Relaxed point defects in Sr3ZnSn2 (Pnma)

Each is one defect in a periodic cell, named by the atoms that it adds and removes. Nearby atoms may have rearranged, and its site needn't be the most stable one. Unless it was free, the lattice is the bulk crystal's, which may come from another functional.

One Zn vacancy (Sn16Sr24Zn7), relaxed in r2SCAN:
47
Lattice="0 -9.476 0 -13.0747 0 0 -26.1494 0 -13.133" pbc="T T T"
Sn -28.698 -8.291 -12.97
Sr -34.282 -8.291 -12.347
Sr -34.333 -3.553 -12.282
Sr -25.463 -3.553 -11.58
Zn -31.036 -3.553 -11.5
Zn -30.999 -8.291 -11.449
Sr -25.419 -8.291 -11.415
Sn -32.311 -5.925 -10.689
Sn -32.311 -1.182 -10.689
Sr -28.85 -5.867 -10.625
Sr -28.85 -1.24 -10.625
Sr -22.412 -6.049 -9.07
Sr -22.412 -1.058 -9.07
Sn -25.832 -5.805 -9.046
Sn -25.832 -1.302 -9.046
Zn -24.478 -3.553 -8.301
Sr -18.905 -3.553 -8.158
Sr -18.868 -8.291 -8.101
Sr -27.618 -8.291 -7.42
Sr -14.68 -3.553 -7.344
Sn -22.169 -3.553 -6.763
Sn -22.022 -8.291 -6.565
Sn -17.025 -5.912 -6.388
Sn -17.025 -1.195 -6.388
Sr -24.537 -5.998 -5.909
Sr -24.537 -1.109 -5.909
Sr -20.313 -5.908 -4.933
Zn -14.726 -5.909 -4.906
Sr -20.313 -1.199 -4.933
Zn -14.726 -1.198 -4.906
Sn -13.444 -8.291 -4.163
Sn -13.409 -3.553 -4.142
Sr -16.875 -8.291 -4.02
Sr -16.835 -3.553 -3.908
Sr -10.314 -8.291 -2.654
Sr -10.37 -3.553 -2.568
Sn -6.89 -8.291 -2.355
Sn -6.939 -3.553 -2.373
Sr -13.799 -5.951 -1.608
Zn -8.238 -5.92 -1.648
Sr -13.799 -1.156 -1.608
Zn -8.238 -1.187 -1.648
Sr -4.958 -5.944 -0.774
Sr -4.958 -1.163 -0.774
Sn -10.53 -5.948 -0.144
Sn -10.53 -1.159 -0.144
Sn -2.631 -3.553 -0.018
